Relaxed structures: Fm-3m RbCl(100) on Fm-3m KBr(100)

5 cells of RbCl(100) on 5 of KBr(100), with [03-1] along [01-3]; the film is strained by −0.1% and −0.1% in the plane and +0.3% along its normal. The learned potential PET-MAD placed the film on the substrate, for up to three pairs of terminations. DFT then relaxed up to 6 Å on each side of the interface, with the rest of the substrate held and the rest of the film rigid, and the same atoms of each slab alone.

The interface (30 Br, 30 Cl, 30 K and 30 Rb atoms), relaxed in r2SCAN+rVV10:
120
Lattice="4.6282 9.2563 0 -9.2563 4.6282 0 0 0 50.4" pbc="T T F"
K -2.313 2.314 7.139
Br -4.628 4.626 7.122
Br 0 4.626 7.122
K -6.941 6.942 7.139
K -2.313 6.942 7.139
K 2.315 6.942 7.139
Br -4.628 9.254 7.122
Br 0 9.254 7.122
Br 4.628 9.254 7.122
K -2.313 11.57 7.139
Br -2.319 2.313 10.403
K -9.245 4.636 10.392
K -4.617 4.636 10.392
K 0.012 4.636 10.392
Br -6.947 6.941 10.403
Br -2.319 6.941 10.403
Br 2.31 6.941 10.403
K -4.617 9.264 10.392
K 0.012 9.264 10.392
Br -2.319 11.569 10.403
Br 0 0 13.673
K -2.314 2.314 13.673
Br -4.628 4.628 13.673
Br 0 4.628 13.673
K -6.942 6.942 13.673
K -2.314 6.942 13.673
K 2.314 6.942 13.673
Br -4.628 9.256 13.673
Br 0 9.256 13.673
K -2.314 11.57 13.673
K 0 0 16.946
Br -2.314 2.314 16.946
K -4.628 4.628 16.946
K 0 4.628 16.946
Br -6.942 6.942 16.946
Br -2.314 6.942 16.946
Br 2.314 6.942 16.946
K -4.628 9.256 16.946
K 0 9.256 16.946
Br -2.314 11.57 16.946
Br -0.013 0.016 20.241
K -2.347 2.292 20.222
Br -0.004 4.614 20.156
K -6.931 6.911 20.219
K -2.328 6.961 20.211
K 2.332 6.952 20.21
Br -4.653 9.242 20.235
K -2.311 11.561 20.228
Br -4.615 4.63 20.259
Br 0.001 9.23 20.253
K -0.012 4.641 23.267
Br -2.32 11.549 23.413
K -0.005 0.06 23.544
Br -2.355 2.321 23.5
Br -6.965 6.903 23.505
Br 2.363 6.925 23.477
Br -2.304 6.978 23.481
K -4.7 9.236 23.54
K -4.569 4.629 23.579
K 0.019 9.184 23.594
Cl -0.405 1.359 26.826
Cl -3.281 5.083 26.792
Cl 0.448 7.939 26.789
Cl -5.934 8.859 26.814
Rb -3.651 1.905 26.893
Rb -6.482 5.612 26.914
Rb -2.725 8.348 26.87
Rb -5.541 12.029 26.881
Rb 0.032 4.628 26.95
Cl -2.274 11.612 27.113
Rb -0.429 1.388 30.144
Cl 0.029 4.65 30.136
Rb -3.235 5.098 30.128
Rb 0.479 7.91 30.128
Cl -2.747 8.322 30.147
Rb -5.961 8.82 30.137
Cl -3.658 1.875 30.161
Cl -6.46 5.601 30.174
Cl 3.699 7.426 30.158
Rb -2.295 11.586 30.227
Cl -0.428 1.405 33.442
Rb -3.668 1.867 33.442
Rb 0.034 4.644 33.442
Cl -3.205 5.107 33.442
Rb -6.445 5.57 33.442
Cl 0.497 7.884 33.442
Rb -2.742 8.347 33.442
Cl -5.982 8.81 33.442
Cl -2.28 11.587 33.442
Rb -5.519 12.049 33.442
Rb -0.428 1.405 36.729
Cl -3.668 1.867 36.729
Cl 0.034 4.644 36.729
Rb -3.205 5.107 36.729
Cl -6.445 5.57 36.729
Rb 0.497 7.884 36.729
Cl -2.742 8.347 36.729
Rb -5.982 8.81 36.729
Rb -2.28 11.587 36.729
Cl -5.519 12.049 36.729
Cl -0.422 1.41 40.027
Rb -3.658 1.874 40.015
Rb 0.045 4.651 40.015
Cl -3.199 5.113 40.027
Rb -6.435 5.576 40.015
Cl 0.504 7.89 40.027
Rb -2.732 8.353 40.015
Cl -5.976 8.815 40.027
Cl -2.273 11.592 40.027
Rb -5.509 12.056 40.015
Rb -0.426 1.407 43.274
Cl -3.667 1.871 43.278
Cl 0.036 4.648 43.278
Rb -3.203 5.109 43.274
Cl -6.443 5.573 43.278
Rb 0.5 7.886 43.274
Cl -2.741 8.35 43.278
Rb -5.98 8.812 43.274
Rb -2.277 11.589 43.274
Cl -5.518 12.053 43.278

The strained slab of Fm-3m RbCl(100) alone (30 Cl and 30 Rb atoms), relaxed in r2SCAN+rVV10:
60
Lattice="4.6282 9.2563 0 -9.2563 4.6282 0 0 0 30.24" pbc="T T F"
Cl -0.429 1.413 6.929
Rb -3.667 1.877 6.935
Rb 0.034 4.653 6.934
Cl -3.206 5.12 6.929
Rb -6.445 5.578 6.938
Cl 0.498 7.896 6.928
Rb -2.742 8.356 6.938
Cl -5.983 8.819 6.933
Cl -2.278 11.597 6.93
Rb -5.518 12.057 6.935
Rb -0.419 1.409 10.187
Cl -3.659 1.871 10.184
Cl 0.042 4.65 10.181
Rb -3.196 5.11 10.189
Cl -6.436 5.573 10.187
Rb 0.508 7.888 10.188
Cl -2.735 8.351 10.185
Rb -5.974 8.812 10.193
Rb -2.27 11.588 10.187
Cl -5.511 12.054 10.184
Cl -0.428 1.405 13.477
Rb -3.668 1.867 13.477
Rb 0.034 4.644 13.477
Cl -3.205 5.107 13.477
Rb -6.445 5.57 13.477
Cl 0.497 7.884 13.477
Rb -2.742 8.347 13.477
Cl -5.982 8.81 13.477
Cl -2.28 11.587 13.477
Rb -5.519 12.049 13.477
Rb -0.428 1.405 16.763
Cl -3.668 1.867 16.763
Cl 0.034 4.644 16.763
Rb -3.205 5.107 16.763
Cl -6.445 5.57 16.763
Rb 0.497 7.884 16.763
Cl -2.742 8.347 16.763
Rb -5.982 8.81 16.763
Rb -2.28 11.587 16.763
Cl -5.519 12.049 16.763
Rb -3.658 1.874 20.049
Rb 0.045 4.651 20.049
Rb -6.435 5.576 20.049
Rb -2.732 8.353 20.049
Rb -5.509 12.056 20.049
Cl -0.422 1.41 20.061
Cl -3.199 5.113 20.061
Cl 0.504 7.89 20.061
Cl -5.976 8.815 20.061
Cl -2.273 11.592 20.061
Rb -0.426 1.407 23.308
Cl -3.667 1.871 23.312
Cl 0.036 4.648 23.312
Rb -3.203 5.109 23.308
Cl -6.443 5.573 23.312
Rb 0.5 7.886 23.308
Cl -2.741 8.35 23.312
Rb -5.98 8.812 23.308
Rb -2.277 11.589 23.308
Cl -5.518 12.053 23.312
